Relaxed structures: amorphous Si41B24Al18La17 oxynitride with 18% N

A learned potential made each cell by melting and quenching, and DFT then relaxed it at 0 K.

A cell of the glass, with its volume free (Al7B9La7N11O50Si16), relaxed in r2SCAN+rVV10:
100
Lattice="11.0483 0 0 0 11.0483 0 0 0 11.0483" pbc="T T T"
O 7.852 0.282 0.05
La 8.408 6.78 0.12
O 2.665 10.21 0.205
Si 2.424 2.097 0.311
O 2.224 7.687 0.423
Si 3.418 8.756 0.387
Si 1.042 10.437 0.386
O 1.138 1.076 0.54
O 4.741 6.285 0.635
N 6.296 2.813 0.737
O 3.84 1.49 0.854
O 9.99 5.23 0.978
O 2.149 3.46 1.228
Al 7.418 1.432 1.304
Si 5.096 2.158 1.678
N 6.951 7.528 1.745
O 4.377 8.629 1.701
N 0.232 10.003 1.793
Si 5.308 7.254 1.903
B 10.266 9.114 1.915
N 9.218 8.351 2.039
O 8.699 2.348 2.08
B 10.476 5.149 2.229
O 6.05 1.118 2.528
B 7.848 8.302 2.517
O 0.48 5.997 2.553
La 10.74 1.123 2.763
O 4.335 3.119 2.782
Si 2.727 3.373 2.791
O 10.101 4.19 3.151
O 7.446 4.618 3.195
O 2.072 1.936 3.261
Si 8.592 3.51 3.276
N 5.047 6.515 3.409
O 2.278 4.582 3.683
O 7.477 8.978 3.681
Si 1.387 5.958 3.931
O 2.451 7.169 3.861
N 8.995 0.235 4.028
Al 6.265 5.398 4.219
Si 3.977 7.29 4.444
N 8.561 2.664 4.739
O 4.218 8.874 4.684
Si 8.125 10.026 4.72
Si 2.132 1.288 4.808
O 3.359 0.223 4.922
O 0.69 0.654 4.933
B 8.993 1.295 5.004
La 5.647 1.669 5.08
O 5.406 4.154 5.172
O 0.646 5.967 5.327
O 2.633 2.564 5.634
O 7.005 6.398 5.563
Si 3.366 9.772 5.731
O 6.909 10.722 5.692
O 4.066 6.619 5.953
O 8.915 9.356 6.002
O 1.897 9.182 6.054
O 9.371 1.185 6.354
Al 4.486 4.966 6.441
B 2.068 3.468 6.549
B 6.881 7.3 6.455
Al 8.701 2.84 6.597
O 2.825 4.569 6.789
O 7.06 2.448 7.022
La 11.002 10.404 6.962
O 4.171 10.026 7.09
N 0.877 3.159 7.225
La 1.699 6.843 7.159
Al 7.588 9.888 7.186
O 4.634 1.927 7.281
N 6.757 8.222 7.396
O 9.351 4.04 7.619
Si 5.787 2.853 7.918
N 5.514 4.539 7.927
O 1.612 0.499 8.218
Si 10.848 4.05 8.226
O 0.336 8.442 8.335
O 8.714 10.463 8.525
O 0.302 5.538 8.627
Al 1.23 2.116 8.708
La 3.908 0.196 8.878
O 6.286 10.417 8.878
B 6.048 5.181 9.028
Al 6.017 8.507 9.076
O 5.808 6.546 9.326
O 3.117 5.986 9.449
O 5.942 2.371 9.473
O 11.016 3.059 9.556
B 11.041 8.619 9.637
O 2.629 2.376 9.805
Si 7.701 10.365 9.809
N 4.372 8.481 10.01
O 6.733 4.547 10.084
O 0.227 9.935 10.141
Si 4.317 6.757 10.159
O 7.485 8.766 10.165
O 10.535 7.644 10.436
B 6.331 3.254 10.462
La 1.098 5.838 10.854

A cell of the glass, with its volume free (Al7B10La6N11O50Si16), relaxed in r2SCAN+rVV10:
100
Lattice="10.8418 0 0 0 10.8418 0 0 0 10.8418" pbc="T T T"
B 6.243 2.308 0.043
B 6.037 4.212 0.249
O 6.187 5.524 0.557
N 0.421 4.614 0.959
O 2.893 10.535 0.95
O 1.884 2.331 1.051
O 8.883 10.448 1.089
N 5.784 3.106 1.193
O 1.421 8.136 1.233
O 0.494 10.721 1.292
Si 7.408 0.238 1.474
Si 1.725 9.679 1.663
Si 0.736 3.184 1.842
B 5.83 5.951 1.991
O 4.699 6.869 1.97
O 6.3 10.115 2.026
Al 9.898 0.549 2.293
O 10.43 2.211 2.377
B 5.135 3.595 2.379
O 9.473 7.838 2.428
O 7.041 6.599 2.494
O 8.033 1.215 2.647
O 5.432 4.831 2.817
O 4.084 2.887 2.929
La 0.865 6.282 2.875
La 4.422 0.108 2.957
O 1.583 3.746 3.229
Si 8.379 6.915 3.231
B 4.168 7.236 3.16
O 2.17 9.704 3.253
O 9.315 5.528 3.55
O 9.797 10.333 3.691
O 3.115 6.558 3.794
O 4.633 8.381 3.776
Si 9.813 8.748 3.879
Si 2.841 2.967 3.995
O 7.727 3.538 4.133
Al 7.452 1.852 4.184
N 0.515 8.22 4.215
O 5.829 1.442 4.439
B 1.386 9.292 4.359
N 2.741 1.387 4.498
Si 8.767 4.526 4.74
N 8.508 7.895 4.666
B 4.39 8.837 5.093
O 4.749 10.106 5.281
O 3.198 3.806 5.36
O 0.216 1.396 5.522
O 1.539 9.998 5.523
Si 1.689 0.76 5.604
O 9.966 3.721 5.557
Al 2.761 6.723 5.551
O 8.424 1.441 5.756
O 8.3 5.539 5.907
O 1.173 6.134 5.853
O 3.7 8.101 5.995
Si 7.955 7.17 6.121
Si 9.889 2.2 6.183
O 6.368 7.366 6.193
La 4.806 1.218 6.426
O 3.788 5.789 6.732
Si 3.17 4.281 6.907
O 2.201 1.121 7.13
N 6.658 2.742 7.191
Al 5.266 6.659 7.317
Si 7.862 1.665 7.447
La 10.637 5.622 7.486
O 8.742 7.334 7.543
O 1.779 4.169 7.695
N 9.503 2.154 7.846
O 4.293 3.504 7.822
O 3.62 10.135 8.002
O 7.084 0.341 8.086
O 6.265 5.362 8.068
Si 5.937 3.789 8.243
Si 2.479 0.343 8.555
N 5.082 7.585 8.861
B 10.186 1.557 9.082
Si 4.182 9.025 9.108
O 9.575 0.418 9.453
O 1.385 10.458 9.467
O 3.013 1.482 9.594
B 3.87 6.933 9.566
Si 6.741 10.619 9.624
O 0.404 2.083 9.74
La 7.665 6.908 9.701
N 2.916 8.036 9.719
O 3.755 5.63 9.847
O 5.239 10.074 9.808
N 6.181 3.415 9.882
O 0.841 6.035 9.882
O 7.743 9.354 9.899
La 2.404 3.842 10.009
O 9.433 5.367 10.1
O 10.34 8.355 10.091
Al 1.167 7.822 10.283
Al 9.463 9.807 10.345
B 10.684 5.301 10.656
Al 1.639 0.874 10.836
N 6.867 1.023 10.84

A cell of the glass, with its volume free (Al7B9La7N11O50Si16), relaxed in r2SCAN+rVV10:
100
Lattice="10.94 0 0 0 10.94 0 0 0 10.94" pbc="T T T"
O 8.342 0.128 0.104
O 0.753 1.276 0.627
N 10.834 7.814 0.638
O 7.063 8.748 0.756
Si 1.237 8.809 0.761
Al 4.735 0.53 0.912
La 7.082 6.272 0.93
O 2.765 8.141 0.874
O 3.09 0.234 1.405
O 4.523 2.304 1.397
O 5.785 4.471 1.376
N 10.594 5.508 1.525
B 10.264 6.874 1.533
Si 1.583 0.455 1.72
O 0.963 9.881 1.979
O 9.051 7.314 2.241
O 6.976 2.197 2.28
Si 5.592 3.131 2.255
O 8.77 4.111 2.345
B 10.145 4.453 2.329
La 7.969 10.413 2.333
O 5.508 10.745 2.362
N 9.455 1.423 2.772
Si 8.345 2.652 3.001
O 0.044 3.638 3.119
O 1.297 1.182 3.217
Si 10.859 2.024 3.441
O 6.977 6.663 3.6
O 4.544 7.468 3.608
B 5.318 10.267 3.6
Si 8.561 7.14 3.789
O 5.508 3.466 3.861
B 3.672 8.38 4.238
O 8.602 8.691 4.303
O 6.496 10.094 4.322
N 4.322 9.716 4.532
O 9.283 6.014 4.589
Si 5.69 6.907 4.588
N 8.031 2.772 4.742
N 2.417 8.077 4.751
O 1.971 5.207 5.007
O 10.613 1.951 5.106
Si 6.33 2.86 5.156
O 8.62 0.145 5.402
B 5.707 9.473 5.405
La 1.933 10.393 5.391
O 5.725 1.437 5.53
O 5.133 5.773 5.518
O 10.712 9.493 5.5
Si 9.055 1.672 5.608
Si 1.908 6.752 5.633
O 6.13 8.092 5.647
Si 9.107 9.551 5.641
B 2.345 4.194 5.88
O 3.623 3.795 6.099
La 10.111 4.658 6.09
O 0.358 6.846 6.164
O 6.212 3.761 6.519
O 1.345 3.618 6.638
Si 4.881 4.701 6.715
O 5.893 9.979 6.758
Al 5.127 0.617 6.902
O 3.336 0.486 7.03
O 2.787 6.602 7.002
Al 10.798 8.339 7.012
N 8.823 8.842 7.131
O 9.094 2.162 7.153
Al 6.973 8.436 7.444
O 1.43 9.272 7.366
O 6.997 6.693 7.742
O 9.182 5.19 8.108
B 3.41 1.288 8.197
N 4.541 5.072 8.307
O 4.798 1.587 8.364
Al 1.499 3.294 8.392
Si 3.152 6.003 8.478
Si 9.56 1.963 8.744
O 0.03 7.732 8.722
Si 7.878 5.888 8.801
Al 1.627 8.568 8.936
O 10.293 0.488 8.998
N 2.366 1.795 8.979
O 1.951 4.925 8.953
N 10.821 2.985 9.216
O 6.724 8.965 9.155
O 8.096 1.974 9.514
N 2.914 7.353 9.51
Al 0.802 1.265 9.839
O 7.062 4.886 9.809
La 9.271 9.184 9.807
La 5.348 3.37 9.962
La 10.821 5.643 10.006
O 8.571 6.834 9.996
O 1.243 9.667 10.271
B 7.564 1.106 10.492
Si 5.88 8.957 10.557
O 4.845 10.147 10.662
O 6.27 1.306 10.846
B 3.534 7.685 10.76
O 4.957 7.562 10.879

A cell of the glass, with its volume free (Al7B9La7N11O50Si16), relaxed in r2SCAN+rVV10:
100
Lattice="10.8353 0 0 0 10.8353 0 0 0 10.8353" pbc="T T T"
O 4.631 10.141 0.064
O 9.3 10.169 0.091
O 2.224 9.185 0.165
O 0.076 2.153 0.39
O 8.387 3.503 0.447
O 2.004 5.044 0.374
O 6.4 7.494 0.491
Si 5.563 0.534 0.728
B 0.884 1.09 0.688
O 5.963 3.984 0.69
O 10.501 5.027 0.743
La 0.929 7.392 0.792
Si 3.57 9.345 1.037
B 1.008 4.646 1.189
B 7.2 4.09 1.311
O 4.565 1.574 1.594
O 7.653 5.409 1.626
N 0.497 0.16 1.749
Si 9.8 10.253 1.709
Si 6.695 6.672 1.833
O 3.649 7.869 1.782
O 6.384 10.542 1.822
O 8.807 0.599 2.236
N 10.003 8.673 2.24
O 1.159 4.186 2.434
O 3.443 10.2 2.38
O 7.306 3.271 2.591
La 9.776 3.159 2.711
O 5.323 6.208 2.679
Si 3.692 0.872 2.798
O 2.255 1.667 2.848
O 7.447 7.652 2.861
La 3.527 4.019 3.144
Al 7.415 0.099 3.15
Si 4.265 7.333 3.228
Si 0.969 0.673 3.296
B 10.413 7.917 3.329
O 0.809 7.313 3.353
O 9.41 4.986 3.996
O 3.165 6.422 4.023
O 6.649 1.344 4.128
Si 6.787 2.99 4.085
O 1.516 10.173 4.096
N 10.691 1.494 4.209
Si 8.026 8.17 4.249
O 4.87 8.458 4.216
O 8.109 9.756 4.214
O 4.21 1.084 4.253
O 9.593 7.546 4.503
O 5.453 3.714 4.582
Al 1.627 6.792 4.841
O 2.605 3.846 5.148
O 8.024 3.122 5.185
Si 9.76 5.73 5.342
N 7.076 7.636 5.547
Al 5.352 0.909 5.561
N 0.591 5.56 5.733
Si 5.644 8.624 5.707
Si 1.657 9.984 5.678
Si 10.534 1.394 5.877
O 1.851 8.273 5.941
N 6.087 10.173 6.087
B 7.943 2.151 6.168
Si 1.376 4.083 6.211
N 3.135 10.251 6.441
O 0.473 10.833 6.384
O 0.383 2.786 6.458
N 8.971 1.276 6.621
N 8.626 5.845 6.618
B 7.476 6.734 6.581
O 6.688 1.78 6.672
O 4.164 1.569 6.79
N 4.615 7.878 6.898
Al 7.486 0.04 7.004
La 4.571 3.921 7.121
Si 3.148 8.688 7.168
B 3.304 0.634 7.252
O 2.193 4.178 7.611
B 5.184 6.782 7.739
N 6.66 6.598 7.8
Al 7.831 5.162 8.239
O 4.375 5.888 8.28
O 2.609 0.79 8.405
O 2.499 8.826 8.601
O 7.885 10.272 8.582
O 6.984 3.688 8.715
O 10.002 3.608 9.24
O 4.268 3.121 9.316
O 0.199 10.476 9.368
Al 2.005 10.339 9.52
La 8.875 1.508 9.607
La 2.006 3.041 9.581
O 8.648 5.773 9.724
La 7.719 8.155 9.693
Al 5.85 3.141 10.012
O 10.27 8.24 9.995
B 10.263 9.594 10.018
Si 9.405 4.515 10.429
O 6.365 1.423 10.464
O 2.035 0.905 10.8

A cell of the glass, with its volume free (Al7B10La6N11O50Si16), relaxed in r2SCAN+rVV10:
100
Lattice="10.8655 0 0 0 10.8655 0 0 0 10.8655" pbc="T T T"
O 2.361 10.408 0.239
O 1.448 2.951 0.429
B 9.958 0.178 0.557
O 4.866 0.297 0.635
O 4.53 3.981 0.571
O 7.775 8.272 0.747
O 10.752 9.983 0.921
Si 6.312 0.96 0.994
O 6.705 5.768 1.084
O 1.903 6.558 1.107
O 9.454 1.056 1.458
La 4.445 6.394 1.529
Al 1.382 10.348 1.716
O 7.137 10.636 1.713
Si 1.858 2.455 1.907
O 3.426 2.135 2.005
Si 4.665 3.166 1.97
N 6.044 2.185 2.137
Si 7.287 9.108 2.069
O 10.619 6.188 2.208
B 1.065 6.447 2.205
O 1.087 1.109 2.349
O 5.782 8.531 2.487
La 8.361 6.134 2.681
O 2.187 9.278 2.801
O 1.577 3.68 2.939
O 4.534 4.409 3.005
Al 9.752 1.184 3.16
O 8.248 8.708 3.294
O 1.793 6.7 3.396
Si 6.824 2.264 3.66
N 7.502 3.835 3.801
O 7.998 1.12 3.872
Si 2.412 8.12 3.861
N 10.185 2.784 4.018
O 6.314 6.626 4.097
O 3.982 7.759 4.08
Si 5.599 8.09 4.108
O 10.358 10.773 4.296
Si 0.901 3.257 4.365
Si 8.886 3.604 4.705
O 5.694 2.166 4.854
O 9.371 5.194 4.919
La 5.439 4.722 5.134
N 1.698 2.04 5.16
B 10.614 5.684 5.171
O 10.676 7.032 5.238
N 6.095 9.184 5.236
N 0.865 4.765 5.332
O 1.716 8.495 5.294
La 8.297 10.052 5.373
Al 0.503 0.681 5.498
B 2.098 5.159 5.752
B 0.546 8.056 5.773
O 8.511 2.933 6.129
O 3.226 5.469 6.14
B 2.48 1.42 6.19
O 1.911 0.142 6.492
B 5.627 9.632 6.525
Al 5.328 1.791 6.573
O 5.776 0.104 6.795
O 10.215 0.963 6.82
N 3.549 2.032 6.946
O 10.802 8.63 6.867
O 5.944 3.412 7.147
O 6.533 5.718 7.22
Si 9.132 2.074 7.342
O 8.336 8.008 7.279
N 5.323 8.61 7.575
Al 6.718 7.41 7.796
B 6.199 4.52 7.915
O 10.12 6.028 7.877
Si 9.81 7.685 7.899
O 8.004 1.122 7.958
B 2.913 2.445 8.156
O 9.669 3.267 8.305
O 2.584 8.398 8.419
N 1.595 1.943 8.634
Si 4.091 8.947 8.668
La 0.994 10.54 8.736
Si 9.945 4.722 8.921
O 3.826 10.586 8.991
N 3.244 3.567 9.094
N 6.026 4.559 9.32
O 10.422 8.194 9.284
Al 8.006 0.414 9.547
O 0.638 4.554 9.478
O 7.118 7.255 9.574
O 7.452 9.611 9.63
Si 1.651 3.214 9.719
La 1.579 6.838 9.78
Si 4.433 4.472 9.869
O 9.712 0.35 10.047
O 8.886 5.131 10.04
O 3.833 5.985 10.117
Al 7.206 5.552 10.303
B 7.467 8.447 10.266
O 4.375 8.715 10.367
O 7.007 1.426 10.516
Si 3.889 10.303 10.624

A cell of the glass, with its volume free (Al7B9La7N11O50Si16), relaxed in r2SCAN+rVV10:
100
Lattice="11.0151 0 0 0 11.0151 0 0 0 11.0151" pbc="T T T"
La 9.255 2.235 0.17
O 0.958 2.89 0.279
O 9.011 9.028 0.474
B 6.322 5.615 0.741
O 6.604 10.133 0.739
O 0.096 7.18 0.876
La 3.82 7.291 0.85
O 3.801 1.135 0.976
O 7.263 4.633 1.04
O 0.396 10.583 0.985
La 4.962 3.02 1.198
O 6.328 6.774 1.575
Al 9.965 9.879 1.656
B 1.504 10.254 1.654
N 2.11 8.916 1.776
Si 0.987 2.918 1.9
B 2.984 1.173 2.039
O 10.836 1.871 2.235
N 8.788 0.179 2.282
Si 7.103 10.929 2.269
O 0.457 4.371 2.431
Al 0.772 7.728 2.376
O 8.907 3.325 2.463
B 3.07 9.688 2.547
N 6.178 1.27 2.559
N 2.562 2.529 2.551
Si 7.701 4.331 2.611
N 2.441 10.979 2.582
O 4.001 5.327 2.71
O 2.031 6.623 2.918
B 6.711 6.693 2.907
O 4.322 9.199 2.904
O 10.501 8.847 3.034
Al 9.413 1.727 3.319
O 6.466 3.546 3.327
B 2.757 5.516 3.251
O 7.68 5.808 3.315
O 6.873 9.719 3.41
B 6.741 2.102 3.536
O 5.995 7.378 3.838
Si 0.49 4.723 4.041
Si 5.517 8.975 4.008
Si 2.817 2.943 4.269
N 2.21 4.614 4.303
O 10.706 6.07 4.385
N 7.83 1.789 4.456
O 10.431 0.934 4.648
O 10.755 3.481 4.834
La 9.168 9.963 4.835
N 4.33 2.879 4.912
O 1.831 1.98 5.159
La 4.829 5.391 5.338
Si 0.27 2.055 5.465
O 8.409 7.618 5.547
O 5.182 9.223 5.51
Al 9.911 6.638 5.828
Si 7.652 1.84 6.134
O 6.122 1.535 6.526
Si 4.787 2.489 6.476
B 7.733 8.137 6.634
O 8.685 0.676 6.738
O 10.899 7.786 6.706
O 9.388 5.449 6.934
N 3.847 6.589 6.922
O 7.932 9.436 6.923
O 10.992 1.948 7.044
N 8.282 3.02 7.191
O 5.073 3.937 7.201
O 3.765 1.612 7.4
O 6.926 7.368 7.496
La 4.231 8.63 7.638
Si 9.629 2.152 7.915
Si 8.722 4.453 7.972
Si 10.624 8.249 8.239
O 10.317 9.815 8.224
Al 8.753 10.565 8.162
La 3.758 5.33 8.831
O 9.215 7.563 8.776
N 9.905 3.575 8.939
O 1.355 3.966 8.894
Si 7.742 6.955 8.881
Si 3.712 1.336 8.992
O 7.701 5.333 8.951
O 9.316 1.056 9.096
B 0.078 4.357 9.236
O 0.764 7.787 9.295
O 4.87 0.28 9.399
O 2.175 0.985 9.353
O 7.506 10.227 9.509
O 4.248 7.61 9.636
O 3.746 2.831 9.817
Al 1.913 2.627 9.892
O 10.801 5.483 9.933
O 7.093 7.71 10.195
Al 6.32 0.373 10.313
Si 0.741 6.667 10.525
O 2.235 6.072 10.733
Si 7.636 9.141 10.767
O 6.97 1.849 10.872
O 5.279 5.333 10.992
